Relaxed surfaces of Y2Ge5 (Pmmn)

Miller indices refer to the conventional cell with roughly a = 3.9 Å, b = 4.1 Å, c = 18.3 Å. A slab's termination, or an adsorbate's site, needn't be the most stable one. Unless it was free, the lattice is the bulk crystal's, which may come from another functional.

A (114) slab (50 Ge and 20 Y atoms), relaxed in r2SCAN:
70
Lattice="5.592 0 0 -0.3225 21.9006 0 0 0 27.3067" pbc="T T F"
Ge 4.222 4.145 7.642
Y -0.014 1.536 7.856
Ge 2.784 2.181 8.045
Y 1.426 5.069 8.24
Ge -0.088 7.666 8.293
Ge 2.934 7.672 8.287
Ge -0.157 20.644 9.048
Ge -0.017 15.351 9.335
Ge 0.082 9.816 9.48
Ge 2.731 9.816 9.513
Y 1.32 12.603 9.47
Ge 4.105 13.49 9.788
Y 2.704 16.257 9.971
Ge 1.335 18.872 9.996
Ge 1.504 2.831 10.189
Y 2.581 21.893 10.17
Ge 3.766 19.223 10.364
Ge 0.034 6.322 10.594
Ge 2.854 6.296 10.577
Ge 0.094 0.847 10.67
Y 4.253 3.652 10.679
Y 4.206 11.166 11.704
Ge 0.062 8.488 11.805
Ge 2.823 8.452 11.783
Ge 2.753 14.06 11.898
Ge 1.407 11.982 12.279
Ge 4.119 17.623 12.275
Y -0.067 14.933 12.379
Ge 1.301 17.732 12.373
Y -0.098 20.416 12.528
Ge 4.322 1.394 12.68
Ge 0.11 4.875 13.04
Ge 2.69 21.155 13.015
Y 1.53 2.231 13.121
Ge 2.919 4.899 13.059
Ge 0.119 7.015 14.247
Y 1.508 9.683 14.186
Ge 2.928 7.039 14.267
Ge 0.025 12.659 14.291
Ge 4.308 10.52 14.627
Y 2.814 13.398 14.778
Ge 1.414 16.083 14.933
Y 2.782 18.881 14.927
Ge 4.189 16.192 15.032
Ge 1.308 21.832 15.028
Ge -0.038 19.754 15.409
Ge 2.976 3.426 15.502
Ge 0.215 3.462 15.523
Y 4.424 0.748 15.602
Y 4.376 8.262 16.628
Ge 2.944 11.067 16.637
Ge 0.184 5.618 16.73
Ge 3.004 5.592 16.713
Ge 4.541 14.592 16.942
Ge 1.534 9.083 17.118
Y 0.135 11.922 17.137
Ge 1.381 14.943 17.311
Y 0.011 17.557 17.336
Ge 4.202 20.325 17.519
Ge 0.307 2.098 17.794
Ge 2.956 2.098 17.827
Y 1.396 21.212 17.837
Ge 2.732 18.464 17.972
Ge 2.872 13.17 18.259
Ge 0.104 4.242 19.02
Ge 3.126 4.248 19.013
Y 1.612 6.845 19.067
Ge 0.254 9.733 19.262
Y 3.052 10.378 19.451
Ge 4.408 7.769 19.665

A (001) slab (10 Ge and 4 Y atoms), relaxed in r2SCAN with the first 6 atoms held:
14
Lattice="3.8967 0 0 0 4.0108 0 0 0 31.8768" pbc="T T F"
Ge 0.974 3.008 13.482
Ge 2.923 1.003 13.626
Y 2.923 3.008 15.918
Ge 0.974 1.003 16.884
Ge 2.923 1.003 18.472
Y 0.974 3.008 19.458
Y 2.923 1.003 8.004
Ge 0.974 3.008 8.57
Ge 2.923 3.008 10.273
Y 0.974 1.003 11.212
Ge 0.974 1.003 21.724
Ge 2.923 3.008 21.794
Ge 0.974 1.003 24.215
Ge 2.923 3.008 24.282

A (113) slab (50 Ge and 20 Y atoms), relaxed in r2SCAN:
70
Lattice="5.592 0 0 2.5541 20.6145 0 0 0 28.2219" pbc="T T F"
Ge 5.632 13.626 7.277
Ge 5.601 8.011 8.036
Y 1.359 10.964 7.952
Ge 4.162 11.79 8.163
Y 2.812 14.507 8.164
Ge 5.631 15.928 8.402
Ge 2.092 8.413 9.19
Ge 1.793 0.985 9.625
Ge 3.105 4.613 9.585
Ge 0.618 4.505 9.885
Y 5.627 18.789 10.032
Y 4.514 1.996 10.086
Ge 2.912 12.561 10.249
Ge 2.835 19.801 10.244
Ge 5.804 6.935 10.427
Y 4.433 9.676 10.382
Ge 4.131 16.076 10.434
Y 5.694 13.364 10.533
Ge 7.176 16.12 10.47
Ge 3.277 6.767 10.85
Ge 1.587 10.561 10.874
Ge 2.893 3.602 11.98
Ge 7.108 20.605 12.285
Ge 5.845 3.47 12.356
Y 2.924 17.775 12.531
Y 1.742 0.872 12.671
Ge 5.759 11.396 12.806
Ge 7.095 14.914 12.764
Ge 4.397 14.996 12.809
Y 1.653 8.389 12.913
Ge 5.712 18.64 12.954
Ge 3.091 5.769 13.246
Y 2.975 12.211 13.19
Ge 4.456 9.272 13.328
Ge 5.909 5.695 13.434
Ge 0.328 2.415 14.788
Ge 4.335 19.452 14.894
Ge 3.146 2.342 14.976
Y 5.816 16.514 15.032
Ge 3.079 10.085 15.268
Y 7.138 20.336 15.309
Ge 4.394 13.729 15.412
Ge 3.032 17.328 15.416
Ge 7.288 13.811 15.457
Y 4.495 7.238 15.551
Y 5.867 10.949 15.691
Ge 5.984 4.64 15.866
Ge 1.683 8.12 15.937
Ge 3.344 4.508 16.242
Ge 7.204 18.164 17.348
Ge 2.96 1.343 17.372
Y 3.097 15.36 17.689
Ge 0.433 1.175 17.795
Ge 1.615 12.604 17.752
Ge 4.66 12.649 17.788
Y 4.358 19.048 17.839
Ge 5.956 8.923 17.978
Ge 5.88 16.163 17.973
Y 1.723 6.114 18.136
Y 3.165 9.936 18.189
Ge 5.619 3.606 18.337
Ge 3.132 3.497 18.637
Ge 4.444 7.125 18.597
Ge 6.699 20.311 19.032
Ge 3.16 12.796 19.82
Y 5.979 14.218 20.058
Ge 4.629 16.935 20.059
Ge 0.636 0.099 20.186
Y 7.432 17.761 20.27
Ge 3.159 15.098 20.945

A (103) slab (40 Ge and 16 Y atoms), relaxed in r2SCAN:
56
Lattice="4.0108 0 0 0 22.1657 0 0 0 28.8729" pbc="T T F"
Ge 1.003 12.607 7.713
Ge 3.008 21.888 8.731
Y 3.008 10.704 8.82
Ge 3.008 6.852 9
Y 3.008 14.419 9.049
Ge 1.003 8.468 9.218
Ge 1.003 4.423 9.612
Ge 3.008 17.711 9.682
Y 1.003 19.926 9.798
Y 1.003 1.509 10.004
Ge 1.003 12.605 10.202
Ge 1.003 16.269 10.227
Ge 1.003 6.434 11.041
Ge 1.003 10.297 11.07
Ge 3.008 3.435 11.186
Ge 3.008 21.795 11.214
Ge 3.008 19.401 11.97
Y 3.008 8.382 12.139
Ge 3.008 15.485 12.06
Y 3.008 12.443 12.375
Ge 3.008 5.375 12.726
Ge 1.003 2.362 12.924
Y 1.003 17.526 13.119
Y 1.003 21.57 13.356
Ge 1.003 10.575 13.569
Ge 1.003 14.388 13.674
Ge 1.003 4.434 14.26
Ge 1.003 8.198 14.364
Ge 3.008 19.693 14.509
Ge 3.008 1.29 14.613
Ge 3.008 13.502 15.199
Ge 3.008 17.315 15.304
Y 3.008 6.32 15.517
Y 3.008 10.364 15.754
Ge 3.008 3.362 15.949
Ge 1.003 0.35 16.147
Y 1.003 15.447 16.498
Y 1.003 19.508 16.734
Ge 1.003 12.406 16.813
Ge 1.003 8.49 16.902
Ge 1.003 2.289 17.686
Ge 1.003 6.096 17.659
Ge 3.008 17.594 17.803
Ge 3.008 21.457 17.832
Ge 3.008 11.622 18.646
Ge 3.008 15.285 18.671
Y 3.008 4.215 18.869
Y 3.008 7.964 19.075
Ge 1.003 10.18 19.191
Ge 3.008 1.302 19.261
Ge 3.008 19.423 19.655
Y 1.003 13.471 19.824
Ge 1.003 21.039 19.873
Ge 1.003 6.002 20.142
Y 1.003 17.186 20.053
Ge 3.008 15.283 21.16

A (001) slab (30 Ge and 12 Y atoms), relaxed in r2SCAN:
42
Lattice="4.0108 0 0 0 11.6902 0 0 0 31.7061" pbc="T T F"
Ge 0.998 6.656 6.834
Ge 3.004 4.627 7.199
Ge 3.004 1.165 7.327
Ge 0.998 2.687 7.851
Ge 3.004 10.659 8.433
Ge 3.004 6.902 8.453
Y 0.998 8.798 9.815
Y 0.998 4.851 9.868
Y 0.998 0.883 10.023
Ge 3.004 2.916 10.858
Ge 3.004 6.792 10.996
Ge 3.004 10.685 11.011
Ge 3.004 0.997 12.515
Ge 3.004 4.813 12.519
Ge 3.004 8.739 12.536
Y 0.998 6.79 13.447
Y 0.998 2.908 13.471
Y 0.998 10.713 13.461
Ge 3.004 2.905 15.761
Ge 3.004 6.802 15.757
Ge 0.998 8.761 15.846
Ge 3.004 10.701 15.785
Ge 0.998 0.97 15.875
Ge 0.998 4.866 15.87
Y 3.004 0.981 18.184
Y 3.004 4.863 18.16
Y 3.004 8.748 18.17
Ge 0.998 2.959 19.112
Ge 0.998 6.775 19.116
Ge 0.998 10.722 19.095
Ge 0.998 0.979 20.635
Ge 0.998 8.776 20.62
Ge 0.998 4.855 20.773
Y 3.004 6.888 21.608
Y 3.004 2.92 21.763
Y 3.004 10.664 21.816
Ge 0.998 0.869 23.178
Ge 0.998 8.803 23.198
Ge 3.004 5.084 23.78
Ge 0.998 6.606 24.304
Ge 0.998 3.144 24.432
Ge 3.004 1.116 24.797
